Relaxed structures: R-3c InF3(10-14) on R-3m MgCN2(11-20)

2 cells of InF3(10-14) on 3 of MgCN2(11-20), with [1-210] along [1-10-1]; the film is strained by +4.9% and −3.1% in the plane and +0.3% along its normal. The learned potential PET-MAD placed the film on the substrate, for up to three pairs of terminations. DFT then relaxed up to 6 Å on each side of the interface, with the rest of the substrate held and the rest of the film rigid, and the same atoms of each slab alone.

The interface (36 C, 84 F, 28 In, 36 Mg and 72 N atoms), relaxed in r2SCAN+rVV10:
256
Lattice="5.0642 0 0 -1.1655 15.6565 0 0 0 53.76" pbc="T T F"
C 2.539 -0.001 7.42
N 3.573 0.653 7.449
C 0.462 5.218 7.42
N 1.497 5.872 7.449
C 3.45 10.437 7.42
N -0.58 11.091 7.449
N 4.49 4.565 7.452
N 2.414 9.784 7.452
N 0.337 15.002 7.452
Mg 4.034 2.61 7.706
Mg 1.957 7.829 7.706
Mg -0.119 13.048 7.706
Mg 0.008 0 8.977
Mg 2.995 5.219 8.977
Mg 0.919 10.438 8.977
N 0.394 2.094 9.134
C 1.497 2.608 9.126
N 2.599 3.123 9.128
N 3.381 7.313 9.134
C -0.58 7.827 9.126
N 0.522 8.342 9.128
N 1.305 12.532 9.134
C 2.408 13.046 9.126
N 3.51 13.56 9.128
C 2.531 0 10.718
N 3.66 0.468 10.717
N 4.389 4.75 10.716
C 0.455 5.218 10.718
N 1.583 5.687 10.717
N 2.313 9.969 10.716
C 3.442 10.437 10.718
N -0.493 10.906 10.717
N 0.236 15.188 10.716
Mg 4.03 2.611 10.767
Mg 1.954 7.83 10.767
Mg -0.123 13.049 10.767
Mg 0 0 12.35
N 0.355 2.156 12.35
C 1.494 2.609 12.35
N 2.632 3.062 12.35
Mg 2.988 5.219 12.35
N 3.343 7.375 12.35
C -0.583 7.828 12.35
N 0.556 8.281 12.35
Mg 0.911 10.438 12.35
N 1.266 12.594 12.35
C 2.405 13.047 12.35
N 3.544 13.5 12.35
C 2.532 0 13.971
N 3.671 0.453 13.971
Mg 4.026 2.609 13.971
N 4.381 4.766 13.971
C 0.456 5.219 13.971
N 1.594 5.672 13.971
Mg 1.949 7.828 13.971
N 2.304 9.985 13.971
C 3.443 10.438 13.971
N -0.482 10.891 13.971
Mg -0.127 13.047 13.971
N 0.228 15.203 13.971
Mg 0 0 15.593
N 0.355 2.156 15.593
C 1.494 2.609 15.593
N 2.632 3.062 15.593
Mg 2.988 5.219 15.593
N 3.343 7.375 15.593
C -0.583 7.828 15.593
N 0.556 8.281 15.593
Mg 0.911 10.438 15.593
N 1.266 12.594 15.593
C 2.405 13.047 15.593
N 3.544 13.5 15.593
C 2.532 0 17.214
N 3.671 0.453 17.214
Mg 4.026 2.609 17.214
N 4.381 4.766 17.214
C 0.456 5.219 17.214
N 1.594 5.672 17.214
Mg 1.949 7.828 17.214
N 2.304 9.985 17.214
C 3.443 10.438 17.214
N -0.482 10.891 17.214
Mg -0.127 13.047 17.214
N 0.228 15.203 17.214
Mg 0 0 18.836
N 0.355 2.156 18.836
C 1.494 2.609 18.836
N 2.632 3.062 18.836
Mg 2.988 5.219 18.836
N 3.343 7.375 18.836
C -0.583 7.828 18.836
N 0.556 8.281 18.836
Mg 0.911 10.438 18.836
N 1.266 12.594 18.836
C 2.405 13.047 18.836
N 3.544 13.5 18.836
N 3.665 0.463 20.446
Mg 4.039 2.623 20.437
N 4.395 4.781 20.446
N 0.24 15.184 20.427
C 1.37 15.651 20.438
C 0.468 5.232 20.465
N 1.605 5.683 20.485
Mg 1.961 7.838 20.475
N 2.312 9.997 20.462
C 3.453 10.438 20.483
N -0.47 10.88 20.502
Mg -0.118 13.04 20.48
N 0.441 2.16 21.945
C 1.563 2.631 22.039
Mg -1.153 15.654 22.048
N 2.687 3.107 22.13
Mg 3.036 5.249 22.111
N 3.387 7.399 22.056
C -0.544 7.851 22.109
Mg 0.943 10.454 22.126
C 2.405 13.041 22.111
N 3.54 13.489 22.06
N 0.592 8.305 22.166
N 1.267 12.591 22.169
C 2.534 0.059 23.623
N 3.643 0.586 23.633
Mg 4.203 2.638 23.587
N 0.274 15.183 23.604
N 4.486 4.758 23.705
C 0.554 5.245 23.725
N 1.668 5.733 23.747
Mg 2.033 7.847 23.744
N 2.379 10.016 23.699
C 3.518 10.45 23.789
Mg -0.134 13.082 23.785
N -0.406 10.889 23.867
N 0.642 2.128 24.952
N 3.35 13.665 25.065
Mg 4.977 0.142 25.245
N 3.539 7.409 25.165
C 1.475 2.878 25.385
Mg 3.377 5.347 25.44
C -0.435 7.851 25.368
Mg 1.084 10.397 25.375
C 2.351 13.096 25.368
N 0.719 8.295 25.527
N 1.278 12.498 25.654
N 2.328 3.643 25.873
F 0.108 15.167 26.41
F 3.758 0.834 26.636
F 2.612 9.834 26.625
F -0.226 5.055 26.728
F 2.251 6.257 27.335
F 0.302 10.501 27.326
In 1.553 8.281 27.503
In 1.463 4.271 27.733
In 1.108 12.397 27.768
In 2.195 0.507 27.909
F 1.034 2.239 28.056
F 1.92 14.248 28.184
F -0.12 7.789 28.671
F 3.259 3.798 28.804
F 2.713 11.594 28.796
F -0.636 15.373 28.939
F 2.384 8.512 29.372
F 0.127 12.615 29.536
F 0.749 4.853 29.567
F 2.972 0.96 29.749
In 4.221 4.045 30.623
F 3.43 6.002 30.621
In 4.008 7.985 30.577
F -0.588 10.001 30.57
In 4.629 0.154 30.68
F 0.095 2.18 30.711
In 3.607 11.907 30.653
F 2.809 13.812 30.78
F 0.655 7.337 31.546
F 2.562 3.321 31.592
F 1.957 11.094 31.578
F 0.09 15.045 31.595
F 3.703 0.461 32.495
F 0.034 4.307 32.501
F 3.12 8.29 32.495
F -0.549 12.136 32.501
F 2.335 5.614 33.442
F 1.752 13.443 33.442
F 1.165 1.612 33.479
In 1.753 3.611 33.461
In 1.461 7.529 33.457
F 0.583 9.44 33.479
In 1.17 11.44 33.461
In 0.878 15.357 33.457
F 3.471 2.907 34.414
F -0.201 6.771 34.422
F 2.889 10.735 34.414
F -0.784 14.599 34.422
F 0.915 3.898 35.337
F 2.31 7.744 35.343
F 0.332 11.726 35.337
F 1.727 15.572 35.343
F 0.13 1.222 36.285
In 4.32 3.137 36.299
F 3.442 5.048 36.321
In 4.029 7.048 36.303
F -0.453 9.051 36.285
In 3.737 10.965 36.299
F 2.859 12.876 36.321
In 3.447 14.876 36.303
F 2.658 2.379 37.264
F 0.683 6.343 37.256
F 2.075 10.207 37.264
F 0.101 14.172 37.256
F 0.105 3.352 38.185
F 3.191 7.334 38.179
F -0.478 11.18 38.185
F 2.609 15.162 38.179
In 1.824 2.656 39.145
F 2.406 4.659 39.127
In 1.532 6.573 39.142
In 1.241 10.484 39.145
F 1.823 12.487 39.127
In 0.949 14.401 39.142
F 1.237 0.656 39.163
F 0.654 8.485 39.163
F 3.542 1.951 40.098
F -0.13 5.815 40.106
F 2.96 9.78 40.098
F -0.713 13.643 40.106
F 0.999 2.97 41.028
F 2.346 6.805 41.039
F 0.417 10.799 41.028
F 1.763 14.634 41.039
F 0.167 0.277 41.946
F -0.415 8.106 41.946
In 4.406 2.2 41.973
F 3.519 4.096 41.987
In 4.056 6.109 41.973
In 3.824 10.029 41.973
F 2.936 11.924 41.987
In 3.473 13.937 41.973
F 2.745 1.443 42.92
F 0.678 5.385 42.933
F 2.163 9.271 42.92
F 0.095 13.213 42.933
F 0.157 2.402 43.904
F 3.196 6.397 43.873
F -0.425 10.231 43.904
F 2.613 14.225 43.873
F 2.417 3.816 44.72
F 0.693 7.633 44.709
F 1.835 11.644 44.72
F 0.11 15.461 44.709
In 1.924 1.796 44.794
In 1.497 5.704 44.814
In 1.341 9.624 44.794
In 0.914 13.532 44.814
F 3.096 1.33 46.264
F 0.453 5.157 46.345
F 2.513 9.158 46.264
F -0.129 12.985 46.345

The strained slab of R-3c InF3(10-14) alone (84 F and 28 In atoms), relaxed in r2SCAN+rVV10:
112
Lattice="5.0642 0 0 -1.1655 15.6565 0 0 0 33.6" pbc="T T F"
F 3.163 1.208 6.844
F 2.568 8.983 6.809
F -0.128 12.721 6.85
F 0.459 4.919 6.865
In 2.073 0.593 8.311
In 1.661 4.48 8.313
In 1.499 8.405 8.305
In 1.076 12.308 8.304
F 1.143 2.467 8.446
F 2.288 6.472 8.395
F 0.586 10.288 8.44
F 1.678 14.311 8.365
F 3.432 3.875 9.199
F -0.207 7.704 9.227
F 2.854 11.725 9.192
F -0.798 15.537 9.226
F 2.891 0.868 10.195
F 0.847 4.826 10.191
F 2.317 8.702 10.186
F 0.266 12.652 10.184
In 4.593 0.154 11.131
F 0.06 2.165 11.138
In 4.249 4.064 11.128
In 4.011 7.982 11.13
F -0.523 9.995 11.133
In 3.668 11.894 11.125
F 3.427 5.987 11.169
F 2.843 13.816 11.164
F 2.592 3.309 12.088
F 0.653 7.289 12.077
F 2.012 11.141 12.088
F 0.068 15.114 12.078
F 3.718 0.464 13
F 0.049 4.31 13.006
F 3.135 8.292 13
F -0.534 12.138 13.006
F 2.35 5.617 13.948
F 1.768 13.445 13.948
F 1.181 1.614 13.984
In 1.768 3.614 13.966
In 1.476 7.531 13.963
F 0.598 9.442 13.984
In 1.185 11.442 13.966
In 0.893 15.359 13.963
F 3.487 2.909 14.919
F -0.186 6.773 14.927
F 2.904 10.738 14.919
F -0.768 14.601 14.927
F 0.93 3.9 15.842
F 2.325 7.746 15.848
F 0.347 11.728 15.842
F 1.742 15.574 15.848
F 0.145 1.225 16.79
In 4.335 3.139 16.805
F 3.457 5.05 16.827
In 4.045 7.05 16.808
F -0.438 9.053 16.79
In 3.752 10.967 16.805
F 2.874 12.879 16.827
In 3.462 14.878 16.808
F 2.673 2.381 17.77
F 0.699 6.346 17.762
F 2.091 10.209 17.77
F 0.116 14.174 17.762
F 0.12 3.354 18.691
F 3.207 7.336 18.684
F -0.463 11.182 18.691
F 2.624 15.165 18.684
F 2.421 4.661 19.632
In 1.547 6.575 19.647
F 1.839 12.489 19.632
In 0.964 14.404 19.647
F 1.252 0.658 19.669
In 1.839 2.658 19.651
F 0.669 8.487 19.669
In 1.257 10.486 19.651
F 3.558 1.954 20.604
F -0.114 5.817 20.612
F 2.975 9.782 20.604
F -0.697 13.646 20.612
F 1.015 2.973 21.534
F 2.361 6.808 21.544
F 0.432 10.801 21.534
F 1.779 14.636 21.544
F 0.183 0.28 22.451
In 4.422 2.203 22.479
F 3.534 4.098 22.492
In 4.071 6.111 22.479
F -0.4 8.108 22.451
In 3.839 10.031 22.479
F 2.951 11.927 22.492
In 3.489 13.939 22.479
F 2.761 1.445 23.426
F 0.693 5.388 23.439
F 2.178 9.273 23.426
F 0.11 13.216 23.439
F 0.173 2.405 24.41
F 3.211 6.399 24.379
F -0.41 10.233 24.41
F 2.628 14.227 24.379
F 2.433 3.818 25.225
F 0.708 7.635 25.214
F 1.85 11.646 25.225
F 0.125 15.463 25.214
In 1.939 1.798 25.299
In 1.512 5.707 25.32
In 1.357 9.626 25.299
In 0.929 13.535 25.32
F 3.111 1.332 26.77
F 2.528 9.16 26.77
F 0.469 5.159 26.85
F -0.114 12.988 26.85
